Relaxed surfaces of Ag2InGaSe4 (I-4)

Miller indices refer to the conventional cell with roughly a = 6.1 Å, c = 11.7 Å. A slab's termination, or an adsorbate's site, needn't be the most stable one. Unless it was free, the lattice is the bulk crystal's, which may come from another functional.

A (101) slab (6 Ag, 3 Ga, 3 In and 12 Se atoms), relaxed in r2SCAN with the first 10 atoms held:
24
Lattice="6.0789 0 0 -3.0394 6.4813 0 0 0 29.7636" pbc="T T F"
Se 1.606 5.725 11.826
Ag 3.039 3.631 12.569
Se 1.401 1.633 13.131
Ag 0 6.159 13.911
Se -1.606 4.188 14.72
In 0 2.205 15.254
Se 4.678 0.126 15.968
Ga 3.039 4.733 16.596
Se 1.606 2.874 17.195
Ag 3.039 0.78 17.938
Se 1.068 4.369 7.49
Ag 2.921 5.844 8.147
Ag 2.776 3.046 8.912
Se 1.571 0.651 9.409
In 0.116 5.031 9.777
Se -1.351 3.006 10.613
Ga 0.008 1.081 11.228
Se -1.678 5.289 18.505
Ag 0.142 3.533 19.33
Se 4.608 1.431 19.989
In 3.002 5.775 20.67
Ga 2.661 1.735 21.273
Se 1.558 3.802 21.545
Se -1.308 6.436 22.418

A (101) slab (6 Ag, 3 Ga, 3 In and 12 Se atoms), relaxed in r2SCAN with the first 10 atoms held:
24
Lattice="6.0789 0 0 -3.0394 6.4813 0 0 0 29.6978" pbc="T T F"
Ag 0 6.159 11.76
Se -1.606 4.188 12.569
In 0 2.205 13.102
Se 4.678 0.126 13.817
Ga 3.039 4.733 14.444
Se 1.606 2.874 15.043
Ag 3.039 0.78 15.787
Se -1.639 5.263 16.348
Ag 0 3.308 17.129
Se 4.473 1.337 17.938
Se 1.474 0.496 7.258
Se 4.662 2.834 8.206
In -0.353 5.14 8.463
Ga 0.038 1.107 9.041
Se 1.751 5.64 9.816
Ag 3.246 3.456 10.306
Se 1.402 1.65 10.987
In 3.041 5.847 18.47
Se 1.671 3.73 19.156
Ga 3.121 1.892 19.896
Se -1.293 6.38 20.359
Ag -0.319 3.89 20.772
Ag -0.1 1.095 21.502
Se 4.006 2.484 22.015

A (102) slab (10 Ag, 5 Ga, 5 In and 20 Se atoms), relaxed in r2SCAN with the first 8 atoms held:
40
Lattice="6.0789 0 0 0 16.7 0 0 0 22.978" pbc="T T F"
Se 1.606 3.934 11.447
Se 1.401 16.339 11.367
Ag 3.039 1.712 11.478
Ga 3.039 5.887 11.478
Se 1.639 7.863 11.486
In 3.039 10.062 11.478
Ag 3.039 14.237 11.478
Se 1.433 12.111 11.611
Se 1.425 8.437 6.906
Se 1.262 4.009 7.049
Se 1.676 12.243 7.046
Se 1.354 16.401 7.433
Ag 2.382 6.212 7.814
Ga 2.584 10.171 7.823
Ag 2.592 2.031 7.915
In 2.657 14.334 8.134
Ag 0.23 7.915 9.182
In 0.059 3.986 9.259
Se 4.447 10.123 9.272
Ag 0.201 12.099 9.255
Se 4.687 1.751 9.42
Ga 6.049 16.501 9.397
Se 4.442 5.988 9.498
Se 4.804 14.371 9.475
Se 4.479 5.926 13.447
Se 4.646 10.025 13.536
Se 4.633 1.699 13.613
Se 4.656 13.992 13.567
In 6.043 16.143 13.553
Ag 0.153 3.938 13.68
Ga 0.026 11.983 13.676
Ag 0.373 8.009 13.826
Ga 2.696 1.612 14.911
Ag 2.529 13.963 15.04
In 2.552 5.812 15.117
Ag 2.498 9.807 15.104
Se 1.578 16.368 15.595
Se 1.149 11.954 15.713
Se 1.644 3.487 15.862
Se 1.396 7.706 16.2

A (121) slab (8 Ag, 4 Ga, 4 In and 16 Se atoms), relaxed in r2SCAN with the first 13 atoms held:
32
Lattice="7.1586 0 0 0.5843 11.1718 0 0 0 24.6421" pbc="T T F"
Se 0.481 8.792 10.656
In 5.162 7.999 10.83
Se 6.045 1.775 11.121
Ag 3.579 0.827 11.491
Se 5.086 5.542 11.696
Ag 2.581 4.826 12.152
Se 3.874 9.542 12.49
Ga 1.583 8.826 12.813
Se 2.477 2.447 13.301
In 7.159 1.654 13.475
Se 1.468 6.602 13.766
Ag 6.16 5.653 14.136
Se 7.667 10.368 14.341
Se 5.635 0.063 6.868
Se 5.028 4.003 8.044
Ga 4.559 10.375 8.09
Se 4.288 8.015 8.383
In 2.973 2.894 8.929
Se 2.206 0.486 9.157
Ag 7.195 11.063 9.214
Ag 2.089 7.16 9.4
Se 1.296 4.682 9.777
Ga 6.134 3.998 10.136
Se 5.731 3.187 14.95
Ag 4.98 9.716 14.987
In 3.354 6.19 15.489
Ga 3.495 2.336 15.577
Ag 2.422 10.757 15.83
Se 5.437 7.358 16.067
Ag 0.454 3.933 16.352
Se 3.896 0.409 16.845
Se 2.803 4.185 17.038

A (001) slab (12 Ag, 6 Ga, 6 In and 24 Se atoms), relaxed in r2SCAN with the first 28 atoms held:
48
Lattice="8.5968 0 0 0 8.5968 0 0 0 31.5734" pbc="T T F"
Se 6.425 0.145 11.564
Se 6.471 4.153 11.564
Se 2.126 4.444 11.564
Se 2.172 8.451 11.564
Ag 2.149 2.149 12.924
Ga 6.448 2.149 12.924
Ga 2.149 6.448 12.924
Ag 6.448 6.448 12.924
Se 8.451 2.126 14.285
Se 4.444 2.172 14.285
Se 4.153 6.425 14.285
Se 0.145 6.471 14.285
In 0 0 15.787
Ag 4.298 0 15.787
Ag 0 4.298 15.787
In 4.298 4.298 15.787
Se 2.126 0.145 17.288
Se 2.172 4.153 17.288
Se 6.425 4.444 17.288
Se 6.471 8.451 17.288
Ga 2.149 2.149 18.649
Ag 6.448 2.149 18.649
Ag 2.149 6.448 18.649
Ga 6.448 6.448 18.649
Se 4.153 2.126 20.01
Se 0.145 2.172 20.01
Se 8.451 6.425 20.01
Se 4.444 6.471 20.01
Se 3.977 2.024 8.297
Ag 6.448 2.149 8.284
Se 0.321 2.274 8.297
Se 0.05 6.39 8.624
Ga 6.448 6.448 8.635
Se 4.248 6.505 8.624
Ag 8.582 0.313 9.974
Ag 4.313 3.986 9.974
In 4.252 0.259 10.08
In 0.046 4.039 10.08
In 0.128 4.342 21.506
In 4.17 8.553 21.506
Ag 4.375 4.325 21.595
Ag 8.52 8.571 21.595
Se 6.271 0.311 23.031
Se 6.624 3.987 23.031
Se 2.198 5.245 22.962
Se 2.1 7.65 22.962
Ag 6.448 6.448 23.278
Ga 6.448 2.149 24.946

A (101) slab (8 Ag, 4 Ga, 4 In and 16 Se atoms), relaxed in r2SCAN with the first 11 atoms held:
32
Lattice="6.0789 0 0 -3.0394 6.4813 0 0 0 35.1326" pbc="T T F"
Ag 0 6.159 13.911
Se -1.606 4.188 14.72
In 0 2.205 15.254
Se 4.678 0.126 15.968
Ga 3.039 4.733 16.596
Se 1.606 2.874 17.195
Ag 3.039 0.78 17.938
Se -1.639 5.263 18.5
Ag 0 3.308 19.28
Se 4.473 1.337 20.089
In 3.039 5.836 20.623
Se 1.09 4.338 7.489
Ag 2.946 5.805 8.15
Ag 2.789 3.002 8.904
Se 1.59 0.609 9.424
In 0.148 5.001 9.78
Se -1.321 2.963 10.586
Ga 0.035 1.048 11.249
Se 1.621 5.699 11.841
Ag 3.098 3.615 12.522
Se 1.418 1.647 13.141
Se 1.62 3.763 21.341
Ga 3.034 1.891 21.951
Se 1.634 0.012 22.556
Ag 0.055 4.398 23.409
Se 4.389 2.46 23.868
Ag 0.157 0.72 24.647
Se 1.602 5.103 25.411
In 3.001 2.926 26.045
Ga -0.386 5.375 26.639
Se 1.538 0.957 26.894
Se -1.296 3.583 27.782

A (101) slab (8 Ag, 4 Ga, 4 In and 16 Se atoms), relaxed in r2SCAN with the first 11 atoms held:
32
Lattice="6.0789 0 0 -3.0394 6.4813 0 0 0 35.0668" pbc="T T F"
Ga 3.039 4.733 14.444
Se 1.606 2.874 15.043
Ag 3.039 0.78 15.787
Se -1.639 5.263 16.348
Ag 0 3.308 17.129
Se 4.473 1.337 17.938
In 3.039 5.836 18.471
Se 1.639 3.757 19.186
Ga 3.039 1.883 19.813
Se 1.606 0.024 20.412
Ag 0 4.411 21.156
Se 1.479 0.485 7.257
Se 4.667 2.821 8.195
In -0.349 5.127 8.462
Ga 0.04 1.097 9.037
Se 1.761 5.622 9.806
Ag 3.253 3.435 10.295
Se 1.401 1.642 10.985
Ag -0.001 6.145 11.723
Se -1.607 4.17 12.558
In 0.006 2.198 13.107
Se 4.673 0.125 13.819
Se 4.437 2.413 21.716
Ag -0.003 0.463 22.496
Se 1.435 4.978 23.316
In 3.043 3.003 23.839
Se 1.669 0.886 24.524
Ga 0.078 5.531 25.27
Se -1.295 3.536 25.732
Ag -0.319 1.046 26.143
Ag 2.935 4.731 26.872
Se 0.965 6.124 27.388
